Relaxed structures: Fm-3m Rh2P(110) on Pm-3m NbRh3(110)

1 cell of Rh2P(110) on 1 of NbRh3(110), with [1-10] along [001]; the film is strained by −0.7% and −0.7% in the plane and +0.8% along its normal. The learned potential PET-MAD placed the film on the substrate, for up to three pairs of terminations. DFT then relaxed up to 6 Å on each side of the interface, with the rest of the substrate held and the rest of the film rigid, and the same atoms of each slab alone.

The interface (5 Nb, 6 P and 27 Rh atoms), relaxed in r2SCAN+rVV10:
38
Lattice="3.8597 0 0 0 5.4584 0 0 0 38.4" pbc="T T F"
Rh 1.931 1.336 7.403
Rh 1.933 4.115 7.404
Nb 0 0.002 8.588
Rh 0.001 2.73 8.693
Rh 1.93 1.363 10.018
Rh 1.929 4.095 10.019
Nb 0 2.732 11.345
Rh 0.001 0 11.38
Rh 1.93 1.365 12.717
Rh 1.93 4.094 12.717
Nb 0 0 14.081
Rh 0 2.729 14.081
Rh 1.929 1.36 15.457
Rh 1.929 4.099 15.457
Nb 0 2.73 16.726
Rh 3.858 0.001 16.86
Rh 1.928 1.36 18.221
Rh 1.928 4.101 18.221
Rh 3.857 2.73 19.439
Nb 0 0.002 19.497
Rh 1.925 1.37 21.146
Rh 1.925 4.096 21.146
P 3.854 2.734 21.585
P 1.924 0.005 23.17
Rh 3.854 1.342 23.284
Rh 3.854 4.127 23.284
Rh 1.924 1.365 25.212
Rh 1.924 4.105 25.212
P 3.854 2.735 25.254
P 1.924 0.006 27.178
Rh 3.854 1.374 27.184
Rh 3.854 4.095 27.184
Rh 1.923 1.372 29.108
P 3.854 2.735 29.149
Rh 1.923 4.096 29.109
P 1.926 0.006 31.009
Rh 3.855 1.373 31.036
Rh 3.853 4.093 31.037

The strained slab of Fm-3m Rh2P(110) alone (6 P and 12 Rh atoms), relaxed in r2SCAN+rVV10:
18
Lattice="3.8597 0 0 0 5.4584 0 0 0 23.04" pbc="T T F"
Rh 1.918 1.361 6.66
P 3.848 2.738 6.679
Rh 1.919 4.115 6.66
P 1.918 0.009 8.567
Rh 3.848 1.373 8.593
Rh 3.848 4.102 8.594
Rh 1.918 1.366 10.538
P 3.848 2.737 10.538
Rh 1.918 4.109 10.538
P 1.918 0.009 12.488
Rh 3.848 1.376 12.494
Rh 3.847 4.097 12.494
Rh 1.917 1.374 14.419
Rh 1.917 4.098 14.42
P 3.847 2.737 14.46
P 1.919 0.008 16.32
Rh 3.849 1.375 16.346
Rh 3.847 4.095 16.347

The interface (5 Nb, 6 P and 27 Rh atoms), relaxed in r2SCAN+rVV10:
38
Lattice="3.8597 0 0 0 5.4584 0 0 0 38.4" pbc="T T F"
Rh 3.858 5.45 7.403
Nb 0 2.726 7.484
Rh 1.93 1.375 8.582
Rh 1.928 4.073 8.581
Nb 3.859 0 10.01
Rh 3.859 2.725 10.001
Rh 1.93 1.361 11.374
Rh 1.93 4.092 11.376
Rh 0 0 12.74
Nb 0 2.729 12.74
Rh 1.93 1.365 14.105
Rh 1.93 4.094 14.105
Nb 0 0 15.507
Rh 0 2.729 15.456
Rh 1.93 1.369 16.791
Rh 1.93 4.09 16.791
Rh 0 0 18.133
Nb 0 2.73 18.351
Rh 1.93 1.345 19.44
Rh 1.93 4.114 19.441
Rh 0 1.393 21.293
Rh 0 4.066 21.292
P 1.93 0 21.391
P 0 2.73 23.235
Rh 1.93 1.372 23.279
Rh 1.93 4.087 23.279
P 1.93 0 25.222
Rh 0 1.367 25.222
Rh 0 4.093 25.221
Rh 1.929 1.36 27.179
P 0 2.73 27.173
Rh 1.93 4.098 27.179
P 1.929 0 29.144
Rh 3.859 1.361 29.104
Rh 3.859 4.095 29.104
Rh 1.929 1.358 31.032
P 0.001 2.729 31.004
Rh 1.931 4.096 31.031

The interface (5 Nb, 6 P and 27 Rh atoms), relaxed in r2SCAN+rVV10:
38
Lattice="3.8597 0 0 0 5.4584 0 0 0 38.4" pbc="T T F"
Rh 1.936 4.482 7.015
Nb 0 0.073 8.244
Rh 0 2.753 8.255
Rh 1.929 1.392 9.563
Rh 1.931 4.101 9.575
Rh 0 0.003 10.925
Nb 3.859 2.731 10.894
Rh 1.93 1.357 12.29
Rh 1.93 4.09 12.283
Nb 0 0 13.634
Rh 0 2.729 13.634
Rh 1.93 1.358 14.996
Rh 1.93 4.098 14.999
Nb 0 2.724 16.347
Rh 0 0.014 16.373
Rh 1.93 1.402 17.721
Rh 1.93 4.143 17.721
Rh 0 2.806 18.988
Nb 0 0.123 19.133
Rh 1.93 4.014 20.286
Rh 0 1.898 21.474
P 1.93 0.489 21.64
Rh 0 4.67 21.922
Rh 1.93 1.791 23.579
P 0 3.148 23.692
Rh 1.93 4.521 23.736
P 1.93 0.421 25.618
Rh 3.859 1.777 25.597
Rh 0 4.507 25.654
Rh 1.929 1.775 27.583
P 0 3.145 27.577
Rh 1.93 4.512 27.583
P 1.929 0.415 29.549
Rh 3.859 1.776 29.509
Rh 3.859 4.51 29.508
Rh 1.929 1.773 31.436
P 0.001 3.144 31.409
Rh 1.931 4.511 31.435

The slab of Pm-3m NbRh3(110) alone (5 Nb and 15 Rh atoms), relaxed in r2SCAN+rVV10:
20
Lattice="3.8597 0 0 0 5.4584 0 0 0 26.88" pbc="T T F"
Rh 1.936 4.482 6.816
Nb 0 0.073 8.045
Rh 0 2.753 8.056
Rh 1.929 1.392 9.364
Rh 1.931 4.101 9.376
Rh 0 0.003 10.725
Nb 3.859 2.731 10.695
Rh 1.93 1.357 12.091
Rh 1.93 4.09 12.083
Nb 0 0 13.435
Rh 0 2.729 13.435
Rh 1.93 1.362 14.791
Rh 1.93 4.1 14.785
Rh 0 0.023 16.161
Nb 0 2.744 16.179
Rh 1.93 1.401 17.521
Rh 1.93 4.108 17.507
Nb 0.001 0.087 18.847
Rh 0 2.76 18.818
Rh 1.931 4.448 20.074
